Relaxed surfaces of Ni6Pt5 (P1)

Miller indices refer to the conventional cell with roughly a = 4.6 Å, b = 6.0 Å, c = 6.0 Å, alpha = 107.6°, beta = 104.9°, gamma = 97.8°. A slab's termination, or an adsorbate's site, needn't be the most stable one. Unless it was free, the lattice is the bulk crystal's, which may come from another functional.

A (1-12) slab (30 Ni and 25 Pt atoms, net moment 37.2 μB), relaxed in r2SCAN with the first 11 atoms held:
55
Lattice="6.948 0 0 -0.4277 9.5308 0 0 0 22.9366" pbc="T T F"
Ni 3.251 2.04 11.438
Pt 3.734 4.571 11.449
Pt -0.217 8.136 11.437
Ni 5.241 0.308 11.47
Ni 0.802 1.166 11.453
Pt 5.815 2.889 11.488
Ni 1.328 3.753 11.454
Pt 6.357 5.506 11.465
Ni 1.843 6.383 11.458
Ni 4.301 7.259 11.5
Pt 2.395 9.028 11.494
Pt 6.315 1.394 7.105
Pt 2.388 4.915 7.144
Pt 1.008 9.187 7.092
Ni 3.881 0.551 7.169
Pt 1.972 2.284 7.153
Ni 4.402 3.191 7.176
Ni -0.066 4.038 7.213
Pt 5.012 5.76 7.178
Ni 0.446 6.618 7.18
Ni 2.938 7.486 7.19
Ni 5.45 8.355 7.215
Ni 6.807 0.021 9.297
Ni 2.319 0.885 9.327
Pt 4.761 1.757 9.284
Pt 0.417 2.662 9.336
Ni 2.842 3.455 9.297
Ni 5.351 4.336 9.301
Ni 0.857 5.209 9.315
Pt 3.416 6.061 9.339
Ni 5.873 6.911 9.291
Pt 1.322 7.747 9.275
Pt 3.943 8.669 9.314
Ni 3.734 0.589 13.624
Pt 6.141 1.386 13.608
Pt 1.816 2.329 13.588
Ni 4.258 3.201 13.616
Pt 2.202 4.962 13.592
Ni 0.284 6.669 13.646
Ni 2.788 7.515 13.602
Ni 5.23 8.394 13.575
Ni 6.717 4.083 13.654
Pt 4.798 5.862 13.653
Pt 0.857 9.23 13.667
Ni 2.696 3.496 15.748
Ni 5.219 4.363 15.727
Ni 0.687 5.225 15.707
Ni 5.718 6.942 15.747
Pt 3.77 8.686 15.745
Ni 6.22 9.528 15.737
Ni 2.191 0.89 15.77
Pt 4.598 1.823 15.767
Pt 0.231 2.696 15.795
Pt 3.247 6.041 15.837
Pt 1.163 7.761 15.819

A (-211) slab (30 Ni and 25 Pt atoms, net moment 37.8 μB), relaxed in r2SCAN with the first 11 atoms held:
55
Lattice="6.9434 0 0 -0.4316 9.6051 0 0 0 22.9077" pbc="T T F"
Pt 0.012 4.083 11.442
Pt 4.857 5.877 11.406
Ni 5.381 8.47 11.446
Ni 3.87 0.594 11.47
Pt 6.408 1.43 11.486
Ni 1.899 2.368 11.461
Pt 4.309 3.26 11.5
Ni 2.414 4.952 11.484
Pt 0.481 6.704 11.501
Ni 2.956 7.626 11.455
Ni 0.972 9.322 11.458
Pt 3.469 6.162 7.146
Pt 6.024 7.011 7.138
Ni 2.47 0.855 7.221
Pt 5.028 1.672 7.192
Ni 0.482 2.639 7.201
Pt 2.889 3.493 7.161
Pt 5.533 4.358 7.199
Ni 0.993 5.238 7.223
Ni 1.522 7.892 7.222
Ni 4.026 8.735 7.237
Ni 6.512 9.593 7.201
Pt 0.895 1.2 9.267
Ni 5.938 2.946 9.31
Ni 1.432 3.802 9.282
Ni 3.937 4.654 9.28
Ni 6.432 5.547 9.302
Pt 2.014 6.37 9.347
Ni 4.452 7.301 9.335
Pt 2.562 9.022 9.338
Ni 5.398 0.296 9.36
Pt 3.452 2.042 9.356
Pt -0.097 8.185 9.358
Pt 2.304 0.948 13.533
Ni 6.824 0.015 13.593
Ni 0.414 2.691 13.618
Ni 2.847 3.537 13.609
Ni 5.372 4.393 13.627
Ni 0.907 5.254 13.637
Pt 3.426 6.105 13.631
Ni 5.863 7.034 13.599
Pt 1.333 7.923 13.637
Pt 3.979 8.756 13.557
Pt 4.879 1.772 13.653
Ni 5.307 0.325 15.708
Ni 3.339 2.065 15.719
Pt 1.428 3.822 15.728
Ni 3.861 4.689 15.731
Pt 6.288 5.627 15.717
Ni 4.394 7.348 15.692
Ni -0.143 8.2 15.694
Ni 2.416 9.093 15.707
Pt 0.85 1.149 15.767
Pt 5.763 2.975 15.813
Pt 1.933 6.495 15.829

A (12-2) slab (30 Ni and 25 Pt atoms, net moment 36.9 μB), relaxed in r2SCAN with the first 11 atoms held:
55
Lattice="7.0061 0 0 0.4576 9.4707 0 0 0 22.9839" pbc="T T F"
Pt 0.845 2.647 11.448
Pt 6.911 7.764 11.428
Pt 1.446 0.105 11.527
Ni 5.94 0.929 11.474
Ni 3.462 1.81 11.464
Ni 5.412 3.481 11.468
Pt 2.999 4.39 11.522
Ni 0.43 5.227 11.506
Ni 4.901 6.096 11.513
Ni 2.402 6.949 11.502
Pt 4.426 8.693 11.556
Pt 4.377 4.801 7.121
Pt 2.956 0.449 7.153
Pt 0.46 1.328 7.231
Pt 4.966 2.222 7.178
Ni 2.452 3.039 7.184
Ni 6.941 3.911 7.199
Ni 1.923 5.643 7.23
Pt 6.479 6.575 7.202
Ni 3.925 7.351 7.213
Ni 1.42 8.198 7.215
Ni 5.933 9.063 7.235
Ni 1.954 1.554 9.346
Ni 6.419 2.423 9.333
Ni 3.936 3.259 9.341
Pt 1.425 4.08 9.254
Ni 0.906 6.717 9.317
Ni 5.438 7.594 9.306
Pt 2.818 8.439 9.293
Ni 7.396 9.272 9.324
Pt 4.529 0.708 9.367
Pt 5.947 5.016 9.435
Pt 3.427 5.884 9.378
Pt 4.925 1.954 13.557
Ni 4.42 4.6 13.634
Ni 1.93 5.494 13.617
Pt 6.323 6.337 13.598
Ni 3.904 7.181 13.62
Ni 2.922 0.304 13.69
Ni 0.415 1.157 13.663
Pt 2.438 2.904 13.709
Pt 6.914 3.779 13.672
Pt 1.481 8.073 13.688
Ni 5.911 8.912 13.672
Ni 1.895 1.353 15.73
Pt 4.345 0.529 15.799
Pt 6.486 2.231 15.825
Ni 3.947 3.128 15.759
Ni 1.414 3.971 15.802
Ni 5.878 4.835 15.762
Pt 3.407 5.622 15.758
Pt 0.91 6.535 15.822
Ni 2.868 8.302 15.784
Ni 7.393 9.162 15.772
Pt 5.36 7.43 15.85

A (021) slab (30 Ni and 25 Pt atoms, net moment 37.5 μB), relaxed in r2SCAN with the first 11 atoms held:
55
Lattice="4.531 0 0 2.2176 14.6817 0 0 0 23.0114" pbc="T T F"
Pt 6.65 14.68 11.417
Pt 2.203 1.358 11.534
Ni 4.421 2.698 11.505
Ni 4.405 5.316 11.53
Ni 4.418 8.044 11.503
Ni 2.101 9.36 11.481
Ni 4.385 10.679 11.504
Pt 2.05 12.006 11.48
Ni 4.381 13.375 11.527
Pt 2.151 4.02 11.594
Pt 2.176 6.728 11.555
Pt 3.037 2.743 7.24
Ni 0.686 4.064 7.23
Ni 2.965 5.345 7.249
Ni 5.208 6.639 7.215
Pt 2.897 7.962 7.169
Pt 2.909 10.648 7.161
Pt 5.219 12.056 7.198
Pt 2.974 0.042 7.269
Ni 0.7 1.336 7.254
Ni 5.202 9.327 7.251
Ni 2.932 13.389 7.271
Ni 1.414 0.012 9.334
Ni 3.686 1.343 9.34
Pt 1.351 2.65 9.33
Pt 1.432 5.33 9.289
Ni 5.943 13.377 9.328
Ni 3.689 4.025 9.391
Pt 3.743 6.7 9.385
Ni 1.447 8.053 9.367
Ni 5.94 10.648 9.385
Pt 3.713 12.065 9.408
Pt 3.679 9.36 9.455
Ni 5.107 4.022 13.65
Pt 5.024 6.675 13.621
Pt 5.121 9.347 13.553
Pt 0.641 1.407 13.697
Ni 2.894 2.7 13.672
Ni 2.86 5.334 13.68
Ni 2.832 8.051 13.658
Pt 2.874 10.698 13.671
Ni 5.114 12.036 13.657
Pt 2.894 13.367 13.73
Ni 5.127 14.658 13.656
Ni 5.776 13.387 15.719
Pt 3.527 1.283 15.792
Ni 1.346 2.703 15.775
Pt 3.614 3.989 15.767
Pt 1.356 5.35 15.811
Ni 3.599 6.685 15.771
Pt 1.386 8.049 15.842
Ni 3.601 9.378 15.802
Pt 5.788 10.805 15.839
Ni 3.58 12.107 15.812
Ni 3.55 14.67 15.794

A (011) slab (24 Ni and 20 Pt atoms, net moment 29.4 μB), relaxed in r2SCAN with the first 16 atoms held:
44
Lattice="4.531 0 0 0.6911 9.5899 0 0 0 27.1337" pbc="T T F"
Ni 2.878 1.913 11.362
Pt 0.625 0.665 11.716
Ni 3.586 8.947 11.926
Pt 1.368 7.647 12.255
Pt 3.597 6.296 12.447
Ni 1.328 5.05 12.847
Pt 3.528 3.704 13.108
Ni 1.332 2.417 13.43
Ni 3.579 1.127 13.704
Ni 2.056 9.439 14.021
Pt 4.346 8.168 14.367
Ni 2.043 6.786 14.659
Pt 4.321 5.538 15.013
Ni 2.059 4.23 15.223
Pt 4.372 2.93 15.552
Pt 2.07 1.579 15.744
Ni 1.589 0.803 7.419
Ni 4.429 9.126 7.544
Pt 2.215 7.942 7.786
Ni 4.411 6.629 8.129
Pt 2.139 5.391 8.417
Ni 4.391 4.147 8.699
Pt 2.14 2.827 8.87
Pt 4.368 1.509 9.061
Ni 2.153 0.19 9.585
Pt 5.053 8.449 9.843
Ni 2.86 7.142 10.138
Ni 0.593 5.841 10.438
Ni 2.876 4.555 10.74
Pt 0.638 3.276 11.067
Ni 4.323 0.346 16.144
Pt 2.687 8.59 16.393
Ni 5.041 7.292 16.735
Ni 2.735 5.992 17
Ni 0.521 4.715 17.324
Pt 2.8 3.412 17.621
Ni 0.564 1.967 18.019
Pt 2.841 0.765 18.36
Ni 1.245 9.016 18.503
Pt 3.526 7.751 18.828
Pt 1.24 6.462 19.082
Ni 3.502 5.212 19.354
Pt 1.213 3.88 19.669
Ni 3.531 2.723 19.829
